Relaxed structures: Pnnm Zr2Se(100) on P4/mmm CoPt(100)

1 cell of Zr2Se(100) on 6 of CoPt(100), with [001] along [001]; the film is strained by +2.6% and +1.3% in the plane and −1.5% along its normal. The learned potential PET-MAD placed the film on the substrate, for up to three pairs of terminations. DFT then relaxed up to 6 Å on each side of the interface, with the rest of the substrate held and the rest of the film rigid, and the same atoms of each slab alone.

The interface (30 Co, 30 Pt, 12 Se and 24 Zr atoms), relaxed in r2SCAN+rVV10:
96
Lattice="0 3.7112 0 -16.0313 0 0 0 0 40.32" pbc="T T F"
Co -13.359 0 7.279
Co -10.688 0 7.279
Co -8.016 0 7.279
Co -5.344 0 7.279
Co -2.672 0 7.279
Co 0 0 7.279
Pt -14.695 1.856 8.615
Pt -12.024 1.856 8.615
Pt -9.352 1.856 8.615
Pt -6.68 1.856 8.615
Pt -4.008 1.856 8.615
Pt -1.336 1.856 8.615
Co -13.359 0 9.951
Co -10.688 0 9.951
Co -8.016 0 9.951
Co -5.344 0 9.951
Co -2.672 0 9.951
Co 0 0 9.951
Pt -14.695 1.856 11.287
Pt -12.024 1.856 11.287
Pt -9.352 1.856 11.287
Pt -6.68 1.856 11.287
Pt -4.008 1.856 11.287
Pt -1.336 1.856 11.287
Co -13.359 0 12.622
Co -10.688 0 12.622
Co -8.016 0 12.622
Co -5.344 0 12.622
Co -2.672 0 12.622
Co 0 0 12.622
Pt -14.695 1.856 13.958
Pt -12.024 1.856 13.958
Pt -9.352 1.856 13.958
Pt -6.68 1.856 13.958
Pt -4.008 1.856 13.958
Pt -1.336 1.856 13.958
Co -10.623 0 15.248
Co -7.984 0.001 15.293
Co -5.33 0.001 15.316
Co -2.671 0 15.313
Co -13.342 3.711 15.255
Co -0.034 3.711 15.26
Pt -14.686 1.854 16.522
Pt -11.968 1.855 16.566
Pt -9.291 1.856 16.677
Pt -6.632 1.857 16.698
Pt -3.979 1.857 16.726
Pt -1.34 1.855 16.68
Co -13.359 3.708 17.744
Co -16.021 3.709 17.883
Co -10.644 3.711 17.878
Co -7.921 0.002 18.011
Co -5.283 0.004 18.015
Co -2.678 0.001 18.105
Pt -14.664 1.85 19.106
Pt -12.055 1.852 19.165
Pt -1.258 1.859 19.439
Pt -9.312 1.858 19.46
Pt -6.591 1.867 19.502
Pt -3.943 1.859 19.589
Zr -10.967 3.706 20.676
Zr -15.168 3.702 20.891
Zr -7.839 0.017 20.99
Zr -2.582 0.008 21.084
Se -13.043 1.838 21.617
Zr -5.366 1.908 21.952
Se -0.73 1.834 22.342
Se -9.699 3.681 23.064
Zr -12.538 3.69 23.467
Zr -15.893 3.679 24.186
Zr -7.31 3.66 24.6
Se -2.682 3.663 24.593
Zr -9.977 1.823 24.998
Zr -4.778 1.778 25.16
Zr -13.745 1.82 25.805
Se -11.714 3.678 26.092
Zr -1.391 1.817 26.265
Se -7.42 1.812 26.818
Se -15.441 3.671 26.925
Zr -9.4 3.67 27.476
Se -3.708 1.817 27.699
Zr -5.763 3.67 28.112
Zr -12.937 3.672 28.524
Zr -15.451 1.816 28.964
Se -10.849 1.814 29.033
Zr -2.111 3.672 28.999
Zr -7.945 1.812 29.575
Zr -4.447 1.816 30.324
Zr -10.107 3.669 30.909
Zr -12.931 1.815 30.98
Se -1.497 1.817 31.037
Zr -15.414 3.672 31.353
Zr -6.597 3.669 31.785
Zr -3.151 3.669 32.238
Se -8.625 1.814 32.318
Se -4.974 1.815 33.104

The strained slab of Pnnm Zr2Se(100) alone (12 Se and 24 Zr atoms), relaxed in r2SCAN+rVV10:
36
Lattice="0 3.7112 0 -16.0313 0 0 0 0 25.6" pbc="T T F"
Se -12.896 3.687 6.555
Se -0.513 3.688 7.316
Zr -11.052 1.831 7.441
Zr -14.526 1.832 7.894
Zr -7.317 1.831 8.271
Zr -4.833 3.687 8.643
Zr -2.031 1.832 8.704
Se -9.459 3.687 8.716
Zr -12.376 3.687 9.351
Zr -15.891 3.688 10.09
Se -2.739 3.688 10.631
Zr -10.06 1.831 10.709
Zr -7.359 3.686 10.695
Zr -4.849 1.831 11.13
Zr -13.707 1.832 11.58
Se -11.679 3.687 11.998
Zr -1.321 1.833 12.187
Se -7.351 1.828 12.741
Se -15.372 3.688 12.847
Zr -9.331 3.686 13.398
Se -3.639 1.834 13.622
Zr -5.694 3.687 14.035
Zr -12.868 3.689 14.447
Zr -15.382 1.833 14.886
Zr -2.042 3.688 14.921
Se -10.78 1.831 14.956
Zr -7.876 1.828 15.497
Zr -4.378 1.832 16.247
Zr -10.038 3.685 16.832
Zr -12.862 1.831 16.902
Se -1.428 1.833 16.96
Zr -15.345 3.688 17.275
Zr -6.528 3.686 17.708
Se -8.556 1.831 18.24
Zr -3.082 3.685 18.161
Se -4.905 1.831 19.027

The interface (30 Co, 30 Pt, 12 Se and 24 Zr atoms), relaxed in r2SCAN+rVV10:
96
Lattice="0 3.7112 0 -16.0313 0 0 0 0 38.4" pbc="T T F"
Pt -14.695 1.856 6.549
Pt -12.024 1.856 6.549
Pt -9.352 1.856 6.549
Pt -6.68 1.856 6.549
Pt -4.008 1.856 6.549
Pt -1.336 1.856 6.549
Co -13.359 0 7.885
Co -10.688 0 7.885
Co -8.016 0 7.885
Co -5.344 0 7.885
Co -2.672 0 7.885
Co 0 0 7.885
Pt -14.695 1.856 9.221
Pt -12.024 1.856 9.221
Pt -9.352 1.856 9.221
Pt -6.68 1.856 9.221
Pt -4.008 1.856 9.221
Pt -1.336 1.856 9.221
Co -13.359 0 10.557
Co -10.688 0 10.557
Co -8.016 0 10.557
Co -5.344 0 10.557
Co -2.672 0 10.557
Co 0 0 10.557
Pt -14.695 1.856 11.893
Pt -12.024 1.856 11.893
Pt -9.352 1.856 11.893
Pt -6.68 1.856 11.893
Pt -4.008 1.856 11.893
Pt -1.336 1.856 11.893
Co -13.359 0 13.229
Co -10.688 0 13.229
Co -8.016 0 13.229
Co -5.344 0 13.229
Co -2.672 0 13.229
Co 0 0 13.229
Pt -14.699 1.854 14.533
Pt -12.021 1.855 14.543
Pt -1.334 1.855 14.531
Pt -9.337 1.855 14.579
Pt -6.682 1.855 14.605
Pt -4.017 1.855 14.583
Co -13.357 3.709 15.84
Co -10.641 3.709 15.883
Co -8.014 3.71 15.941
Co -5.363 3.71 15.919
Co -2.69 3.709 15.863
Co -0.025 3.709 15.859
Pt -14.702 1.852 17.209
Pt -11.997 1.853 17.208
Pt -1.37 1.852 17.217
Pt -9.355 1.854 17.347
Pt -4.05 1.853 17.28
Pt -6.682 1.854 17.361
Co -13.301 3.707 18.291
Co -0.018 3.707 18.392
Co -10.738 3.709 18.501
Co -2.85 3.707 18.484
Co -7.942 3.709 18.598
Co -5.277 3.709 18.667
Zr -14.431 1.848 19.899
Zr -1.736 1.851 19.866
Zr -9.429 1.856 20.139
Zr -6.335 1.855 20.334
Se -12.605 3.7 20.549
Se -0.095 3.705 20.885
Zr -3.9 3.708 21.085
Se -8.011 0 21.678
Zr -10.79 0.003 22.311
Zr -14.29 3.71 22.891
Zr -5.793 0 23.477
Zr -8.393 1.857 23.641
Se -1.051 0.003 23.702
Zr -3.161 1.856 23.93
Zr -12.04 1.858 24.563
Se -10.028 0.002 24.928
Zr -15.725 1.859 25.086
Se -5.723 1.854 25.64
Se -13.745 0.002 25.747
Zr -7.704 0.001 26.297
Se -2.012 1.859 26.521
Zr -4.066 0.001 26.934
Zr -11.241 0.003 27.346
Zr -0.414 0.003 27.82
Zr -13.754 1.858 27.785
Se -9.153 1.856 27.855
Zr -6.248 1.854 28.396
Zr -2.751 1.858 29.146
Zr -8.41 0 29.731
Zr -11.235 1.857 29.801
Se -15.832 1.859 29.859
Zr -13.717 0.003 30.174
Zr -4.9 0 30.607
Zr -1.454 0 31.06
Se -6.928 1.857 31.14
Se -3.277 1.857 31.926
